Relaxed structures from a DFT study of the aqueous equilibrium [Co(C6H4O2)(H2O)4] ⇌ [Co(C6H4O2)(OH)(H2O)]⁻ + 2 H2O + H⁺; ligand, in any protonation state: catecholate

They can include metastable forms and fragments. Learned potentials proposed many of the starting structures.

A dissolved species (6 C, 1 Co, 10 H and 5 O atoms, quartet), relaxed in B3LYP-D4 in a continuum of water:
22
pbc="F F F"
Co -0.296 -0.641 1.379
O -1.041 -0.891 -0.449
C -0.401 -0.085 -1.306
C -0.702 -0.026 -2.676
C -0.001 0.84 -3.531
C 1.012 1.658 -3.022
C 1.329 1.612 -1.654
C 0.641 0.753 -0.785
O 0.909 0.673 0.529
H -1.497 -0.67 -3.065
H -0.253 0.87 -4.596
H 1.56 2.334 -3.684
H 2.12 2.248 -1.245
O -1.956 -0.048 2.51
O 0.773 -0.289 3.299
O 0.019 -2.648 1.901
H -0.078 -2.907 2.832
H 1.229 0.568 3.281
H -2.6 0.527 2.067
H 1.479 -0.937 3.457
H -0.476 -3.306 1.387
H -1.771 0.366 3.369

A dissolved species with 12 outer waters (6 C, 1 Co, 36 H and 18 O atoms, quartet), relaxed in B3LYP-D4 in a continuum of water:
61
pbc="F F F"
Co 0.337 0.678 -0.836
O 0.812 -1.277 -1.315
C 0.5 -2.109 -0.308
C 0.693 -3.497 -0.385
C 0.368 -4.331 0.697
C -0.153 -3.781 1.87
C -0.348 -2.393 1.966
C -0.024 -1.547 0.897
O -0.191 -0.211 0.957
H 1.1 -3.916 -1.309
H 0.525 -5.41 0.615
H -0.41 -4.423 2.716
H -0.751 -1.951 2.88
O 2.339 1.033 -0.098
O 0.873 1.382 -2.848
O -0.116 2.716 -0.329
O -1.644 0.357 -1.633
H 0.314 2.156 -3.088
H 2.691 0.221 0.349
H -0.983 2.817 0.134
H -2.194 -0.306 -1.154
H -2.22 1.142 -1.777
H -0.224 3.227 -1.159
H 2.935 1.175 -0.87
H 0.614 0.633 -3.436
O -3.115 2.687 -1.899
H -4.04 2.715 -2.185
H -3.112 2.864 -0.926
O 0.558 0.791 3.255
H 0.841 1.707 3.115
H 0.294 0.446 2.344
O -0.746 3.592 -2.911
H -1.689 3.391 -2.703
H -0.735 4.445 -3.37
O 3.315 -1.22 1.116
H 3.091 -1.152 2.077
H 2.746 -1.933 0.782
O -3.174 -1.472 -0.201
H -2.537 -2.178 -0.005
H -3.155 -0.906 0.604
O -2.631 0.402 1.75
H -2.575 0.386 2.731
H -1.693 0.189 1.457
O -2.628 2.882 0.762
H -2.888 3.547 1.416
H -2.714 1.991 1.207
O -1.904 0.428 4.452
H -2.168 1.21 4.96
H -0.993 0.626 4.127
O 2.614 -0.936 3.753
H 3.304 -0.493 4.271
H 1.895 -0.263 3.649
O 3.657 1.148 -2.55
H 2.753 1.38 -2.848
H 3.637 0.16 -2.533
O 0.307 -1.102 -3.927
H 0.403 -1.34 -2.964
H -0.635 -1.216 -4.122
O 3.297 -1.579 -2.248
H 2.362 -1.5 -1.9
H 3.215 -2.083 -3.071

A dissolved species with 12 outer waters (6 C, 1 Co, 34 H and 17 O atoms, quartet), relaxed in B3LYP-D4 in a continuum of water:
58
pbc="F F F"
Co -0.36 -1.629 -0.662
O -1.197 -1.004 -2.417
C -0.423 -0.059 -2.988
C -0.772 0.592 -4.179
C 0.063 1.581 -4.722
C 1.257 1.921 -4.078
C 1.62 1.274 -2.886
C 0.794 0.287 -2.334
O 1.082 -0.337 -1.174
H -1.708 0.319 -4.674
H -0.224 2.082 -5.65
H 1.91 2.69 -4.498
H 2.547 1.534 -2.367
O -1.601 -0.894 0.792
O 0.961 -2.405 0.879
O -0.821 -3.637 -0.997
H -0.181 -4.309 -0.716
H 1.841 -1.969 0.831
H -2.149 -0.142 0.434
H 0.686 -2.403 1.829
H -1.022 -3.791 -1.958
H -1.149 -0.487 1.575
O -1.517 -3.376 -3.587
H -0.823 -3.532 -4.245
H -1.409 -2.424 -3.309
O -0.615 0.703 2.708
H -0.229 0.447 3.577
H -1.471 1.166 2.858
O 3.295 -1.048 0.17
H 3.477 -0.285 0.758
H 2.605 -0.706 -0.454
O -3.758 -0.293 -2.277
H -2.81 -0.589 -2.394
H -3.99 0.148 -3.107
O 3.271 0.655 4.459
H 3.336 0.927 3.508
H 3.477 1.457 4.964
O -0.912 2.858 -0.939
H -0.619 2.601 -1.827
H -0.211 2.5 -0.342
O 3.415 1.271 1.798
H 4.027 1.979 1.548
H 2.535 1.519 1.405
O -2.986 1.23 -0.146
H -2.276 1.826 -0.492
H -3.385 0.793 -0.938
O 0.757 -0.245 4.87
H 0.518 -0.147 5.804
H 1.686 0.1 4.779
O 0.969 1.63 0.692
H 1.02 0.865 0.061
H 0.398 1.315 1.435
O -3.093 1.917 2.556
H -3.209 1.663 1.612
H -3.817 1.476 3.026
O 0.171 -2.547 3.484
H 0.418 -1.767 4.036
H 0.599 -3.304 3.91

A dissolved species (6 C, 1 Co, 7 H and 4 O atoms, charge -1, quartet), relaxed in B3LYP-D4 in a continuum of water:
18
pbc="F F F"
Co -0.526 -2.015 -0.735
O 0.452 -0.438 -1.429
C 0.576 0.47 -0.449
C 1.295 1.665 -0.601
C 1.39 2.589 0.452
C 0.763 2.323 1.673
C 0.04 1.132 1.845
C -0.068 0.197 0.804
O -0.755 -0.95 0.921
H 1.782 1.863 -1.561
H 1.955 3.515 0.311
H 0.834 3.039 2.498
H -0.455 0.914 2.797
O -2.279 -2.189 -1.903
O -0.043 -3.864 -0.761
H -2.944 -2.809 -1.561
H 0.741 -4.082 -0.237
H -2.759 -1.36 -2.063

A dissolved species (6 C, 1 Co, 9 H and 5 O atoms, charge -1, quartet), relaxed in B3LYP-D4 in a continuum of water:
21
pbc="F F F"
Co 0.647 -2.286 0.758
O 0.969 0.693 1.162
C 0.029 1.056 0.223
C -0.143 2.42 -0.031
C -1.041 2.876 -1.002
C -1.786 1.94 -1.728
C -1.619 0.575 -1.484
C -0.71 0.083 -0.519
O -0.582 -1.229 -0.344
H 0.449 3.127 0.557
H -1.158 3.947 -1.182
H -2.498 2.27 -2.489
H -2.193 -0.162 -2.054
O 0.518 -1.459 2.537
O 2.574 -1.432 0.3
O 0.908 -4.134 0.33
H -0.374 -1.524 2.908
H 2.833 -1.513 -0.632
H 0.13 -4.685 0.5
H 2.369 -0.482 0.435
H 0.676 -0.082 1.755

A dissolved species (6 C, 1 Co, 7 H and 4 O atoms, charge -1, quartet), relaxed in B3LYP-D4 in a continuum of water:
18
pbc="F F F"
Co 0.105 2.505 0.554
O -1.285 1.101 0.65
C -0.912 -0.114 0.253
C -1.769 -1.231 0.284
C -1.331 -2.491 -0.141
C -0.026 -2.672 -0.609
C 0.85 -1.577 -0.652
C 0.406 -0.331 -0.228
O 1.2 0.801 -0.237
H -2.79 -1.09 0.651
H -2.02 -3.339 -0.105
H 0.317 -3.655 -0.941
H 1.877 -1.685 -1.013
O -0.042 3.814 -0.845
O 0.928 3.02 2.213
H 1.833 2.686 2.295
H 0.554 3.627 -1.585
H 2.104 0.631 -0.545

A dissolved species (6 C, 1 Co, 7 H and 4 O atoms, charge -1, quartet), relaxed in B3LYP-D4 in a continuum of water:
18
pbc="F F F"
Co 1.708 0.423 1.277
O -0.259 0.255 1.457
C -0.8 0.099 0.238
C -2.184 0.023 0.021
C -2.704 -0.148 -1.273
C -1.838 -0.241 -2.366
C -0.449 -0.165 -2.169
C 0.089 0.002 -0.885
O 1.409 0.073 -0.65
H -2.853 0.097 0.884
H -3.786 -0.206 -1.418
H -2.236 -0.374 -3.376
H 0.238 -0.238 -3.018
O 2.856 1.779 1.978
O 2.521 -1.292 2.212
H 2.672 2.671 1.651
H 3.481 -1.269 2.356
H 2.137 -1.489 3.083

A dissolved species (6 C, 1 Co, 7 H and 4 O atoms, charge -1, quartet), relaxed in B3LYP-D4 in a continuum of water:
18
pbc="F F F"
Co -1.1 1.21 -1.432
O -0.613 -0.694 -1.176
C -0.005 -0.835 0.012
C 0.401 -2.079 0.519
C 1.04 -2.178 1.766
C 1.28 -1.026 2.52
C 0.879 0.229 2.031
C 0.241 0.348 0.787
O -0.152 1.526 0.279
H 0.209 -2.975 -0.08
H 1.349 -3.158 2.141
H 1.776 -1.095 3.492
H 1.061 1.137 2.614
O -2.797 1.964 -1.882
O 0.05 1.887 -3.073
H -0.286 2.688 -3.507
H -3.491 1.815 -1.226
H 0.157 1.235 -3.786

A dissolved species (6 C, 1 Co, 9 H and 5 O atoms, charge -1, quartet), relaxed in B3LYP-D4 in a continuum of water:
21
pbc="F F F"
Co -0.015 -1.4 -1.542
O -0.591 0.486 -1.467
C -0.454 1.089 -0.277
C -0.812 2.429 -0.065
C -0.655 3.03 1.196
C -0.137 2.289 2.26
C 0.227 0.945 2.066
C 0.079 0.326 0.816
O 0.411 -0.951 0.584
H -1.217 3 -0.906
H -0.941 4.077 1.337
H -0.011 2.749 3.245
H 0.634 0.356 2.894
O -0.306 -2.262 -3.25
O 2.146 -1.594 -1.241
O -1.29 -2.704 -0.332
H -1.043 -3.643 -0.316
H 2.499 -2.498 -1.251
H 0.381 -2.055 -3.9
H -0.847 -2.287 0.445
H 1.945 -1.382 -0.297

A dissolved species (6 C, 1 Co, 11 H and 6 O atoms, charge -1, quartet), relaxed in B3LYP-D4 in a continuum of water:
24
pbc="F F F"
Co -0.699 -0.177 -2.019
O -0.766 1.428 0.788
C 0.117 0.614 1.386
C 0.595 0.912 2.678
C 1.535 0.109 3.337
C 2.026 -1.034 2.7
C 1.566 -1.355 1.417
C 0.62 -0.566 0.731
O 0.207 -0.954 -0.482
H 0.203 1.812 3.164
H 1.877 0.381 4.34
H 2.761 -1.676 3.193
H 1.94 -2.248 0.906
O -1.656 -2.113 -2.514
O -2.395 0.519 -0.923
O 0.265 1.874 -1.543
O -0.404 0.139 -3.895
H -1.267 -2.524 -3.302
H -1.546 -2.771 -1.808
H -1.824 0.886 -0.141
H -2.834 1.287 -1.32
H -0.199 2.588 -2.004
H -0.105 1.865 -0.602
H -0.018 1.005 -4.087

A dissolved species (6 C, 1 Co, 9 H and 5 O atoms, charge -1, quartet), relaxed in B3LYP-D4 in a continuum of water:
21
pbc="F F F"
Co 0.54 -1.791 1.545
O -1.182 -1.051 -2.418
C -0.675 0.099 -1.872
C -1.026 1.348 -2.376
C -0.494 2.509 -1.791
C 0.384 2.401 -0.71
C 0.739 1.14 -0.207
C 0.217 -0.037 -0.775
O 0.498 -1.273 -0.362
H -1.716 1.408 -3.222
H -0.771 3.49 -2.186
H 0.804 3.3 -0.252
H 1.438 1.052 0.63
O -0.448 -3.414 1.904
O -0.897 -0.37 2.32
O 2.106 -1.325 2.57
H -0.758 0.522 1.961
H 2.911 -1.758 2.251
H 0.01 -4.209 1.596
H -0.8 -1.781 -1.892
H -0.879 -0.26 3.284

A dissolved species with 12 outer waters (6 C, 1 Co, 31 H and 16 O atoms, charge -1, quartet), relaxed in B3LYP-D4 in a continuum of water:
54
pbc="F F F"
Co -0.174 0.684 0.181
O -2.118 1.08 -0.099
C -2.523 0.524 -1.264
C -3.796 0.74 -1.804
C -4.166 0.137 -3.016
C -3.262 -0.686 -3.694
C -1.983 -0.912 -3.163
C -1.602 -0.315 -1.955
O -0.39 -0.519 -1.39
H -4.496 1.383 -1.263
H -5.164 0.314 -3.426
H -3.547 -1.157 -4.638
H -1.266 -1.554 -3.681
O 1.044 2.18 0.27
O 0.24 -0.355 1.884
H 0.671 3.012 -0.085
H 1.165 -0.73 1.849
H -0.328 -1.164 2.008
O 1.44 -3.377 3.41
H 1.84 -4.246 3.257
H 1.987 -2.748 2.883
O -2.669 3.668 0.11
H -2.499 2.683 0.066
H -2.802 3.859 1.05
O 2.15 -0.66 -2.386
H 2.589 0.081 -1.9
H 1.195 -0.584 -2.141
O -0.277 -3.05 -0.54
H -0.756 -3.601 -1.176
H -0.342 -2.114 -0.885
O 2.435 2.379 2.479
H 1.847 2.337 1.656
H 1.901 1.998 3.191
O 2.506 -2.791 -0.671
H 2.482 -2.05 -1.327
H 1.562 -3.059 -0.614
O -0.965 -2.757 2.118
H -0.8 -2.975 1.171
H -0.178 -3.112 2.592
O 4.307 0.638 1.614
H 3.693 1.305 2.026
H 5.164 0.752 2.05
O 3.285 1.41 -0.954
H 2.442 1.75 -0.531
H 3.809 1.096 -0.191
O -0.209 4.575 -0.694
H -0.23 4.603 -1.662
H -1.122 4.299 -0.428
O -3.455 0.192 2.067
H -4.31 0.646 2.063
H -2.986 0.532 1.261
O 2.647 -1.535 1.742
H 3.345 -0.838 1.732
H 2.665 -1.969 0.849

A dissolved species with 12 outer waters (6 C, 1 Co, 31 H and 16 O atoms, charge -1, quartet), relaxed in B3LYP-D4 in a continuum of water:
54
pbc="F F F"
Co 0.244 0.165 -0.854
O -1.67 0.434 -0.34
C -2.443 0.332 -1.443
C -3.826 0.544 -1.418
C -4.587 0.416 -2.591
C -3.963 0.077 -3.795
C -2.576 -0.133 -3.834
C -1.801 -0.007 -2.672
O -0.466 -0.201 -2.663
H -4.3 0.807 -0.468
H -5.667 0.583 -2.557
H -4.551 -0.025 -4.711
H -2.076 -0.395 -4.771
O 1.502 1.576 -0.413
O 0.925 -1.485 0.136
H 1.17 2.44 -0.72
H 1.914 -1.601 0.046
H 0.746 -1.329 1.102
O -2.37 -0.675 2.011
H -2.169 -0.315 1.105
H -2.77 0.093 2.474
O 3.564 -1.698 -0.154
H 3.827 -0.749 -0.265
H 3.898 -1.986 0.732
O 0.954 1.817 2.15
H 1.267 1.748 1.192
H 1.621 2.334 2.624
O -1.518 2.677 1.12
H -0.684 2.485 1.605
H -1.643 1.865 0.554
O 1.926 -2.694 3.678
H 1.994 -2.587 4.638
H 1.298 -1.989 3.381
O 3.073 -2.983 -2.61
H 3.249 -2.566 -1.741
H 2.113 -2.844 -2.777
O 4.04 0.951 -0.594
H 4.502 1.403 0.128
H 3.081 1.259 -0.532
O -0.146 3.924 -1.001
H 0.133 4.817 -0.751
H -0.681 3.603 -0.24
O -3.26 1.791 3.077
H -2.697 2.22 2.386
H -4.17 2.023 2.839
O 4.309 -2.556 2.343
H 4.876 -1.921 2.805
H 3.467 -2.577 2.866
O 0.269 -0.786 2.671
H 0.553 0.158 2.597
H -0.714 -0.776 2.533
O 0.358 -2.672 -3.221
H -0.154 -3.244 -2.629
H 0.028 -1.749 -3.029

A dissolved species with 12 outer waters (6 C, 1 Co, 33 H and 17 O atoms, charge -1, quartet), relaxed in B3LYP-D4 in a continuum of water:
57
pbc="F F F"
Co 0.461 -0.551 0.345
O -0.605 1.136 0.103
C -0.656 1.923 1.201
C -1.408 3.102 1.252
C -1.428 3.887 2.417
C -0.691 3.49 3.536
C 0.068 2.309 3.496
C 0.098 1.515 2.341
O 0.804 0.379 2.248
H -1.98 3.401 0.37
H -2.02 4.805 2.442
H -0.701 4.097 4.446
H 0.649 1.99 4.366
O 0.385 -1.792 -1.211
O 2.499 -0.114 -0.024
O -0.828 -1.862 1.442
H -0.884 -2.744 0.998
H 2.924 -0.669 -0.72
H 1.231 -1.831 -1.686
H -0.519 -2.001 2.364
H 3.062 -0.104 0.786
O -1.677 -1.281 -2.723
H -0.864 -1.482 -2.151
H -2.18 -0.616 -2.201
O -0.139 2.561 -2.153
H -0.244 2.035 -1.317
H -1.046 2.895 -2.322
O -2.878 0.691 -1.143
H -3.562 0.428 -0.51
H -2.047 0.856 -0.602
O -0.086 0.608 -4.086
H -0.663 -0.09 -3.7
H -0.08 1.323 -3.4
O 0.464 -1.598 3.881
H -0.002 -1.361 4.697
H 0.586 -0.738 3.362
O -0.753 -3.973 -0.289
H -1.585 -3.987 -0.809
H -0.232 -3.227 -0.718
O 2.513 -0.09 -4.366
H 2.593 -0.545 -5.218
H 1.545 0.132 -4.279
O 3.184 -1.585 -2.208
H 3.976 -2.114 -2.382
H 3.009 -1.064 -3.035
O -2.963 -3.624 -2.056
H -3.787 -3.379 -1.609
H -2.565 -2.763 -2.344
O -2.907 3.107 -2.447
H -3.033 2.232 -2.005
H -3.212 2.975 -3.357
O 3.438 0.171 2.53
H 3.496 -0.674 3.027
H 2.459 0.363 2.534
O 3.141 -2.258 3.968
H 2.171 -2.081 4.041
H 3.473 -2.214 4.877

A dissolved species with 12 outer waters (6 C, 1 Co, 33 H and 17 O atoms, charge -1, quartet), relaxed in B3LYP-D4 in a continuum of water:
57
pbc="F F F"
Co 0.372 -0.084 0.137
O -0.326 1.786 0.023
C -0.044 2.565 1.091
C -0.519 3.874 1.211
C -0.203 4.649 2.341
C 0.593 4.106 3.352
C 1.078 2.792 3.24
C 0.775 2.002 2.119
O 1.21 0.751 1.956
H -1.143 4.283 0.41
H -0.582 5.671 2.423
H 0.844 4.7 4.235
H 1.705 2.362 4.027
O -0.227 -1.011 -1.523
O 2.484 -0.313 -0.099
O -0.838 -1.268 1.376
H -0.804 -2.227 1.131
H 2.737 -1.283 -0.065
H 0.073 -0.547 -2.329
H -0.509 -1.228 2.304
H 2.682 0.06 0.782
O 1.503 -3.499 2.394
H 1.78 -4.278 2.9
H 0.664 -3.758 1.955
O -2.405 3.128 -3.068
H -2.623 2.619 -3.863
H -2.649 2.536 -2.308
O 2.911 -2.938 0.021
H 2.213 -3.201 -0.626
H 2.517 -3.164 0.893
O 0.723 -3.402 -1.559
H 0.605 -3.813 -2.427
H 0.346 -2.45 -1.621
O -3.319 -3.485 -0.078
H -3.7 -4.121 -0.702
H -3.169 -2.66 -0.609
O -2.801 -1.176 -1.473
H -1.78 -1.125 -1.538
H -3.112 -1.282 -2.385
O 0.636 -1.106 3.727
H 0.962 -0.359 3.142
H 1.075 -1.912 3.383
O 0.289 2.763 -2.366
H 0.069 2.422 -1.453
H -0.59 3.019 -2.727
O 0.611 0.475 -3.845
H 0.528 1.324 -3.34
H 1.566 0.345 -3.947
O -0.722 -3.916 0.697
H -0.232 -3.861 -0.16
H -1.678 -3.906 0.445
O -2.865 1.592 -0.851
H -1.946 1.683 -0.479
H -2.939 0.637 -1.068
O 3.082 1.888 -1.834
H 2.209 2.242 -2.08
H 2.883 1.097 -1.293
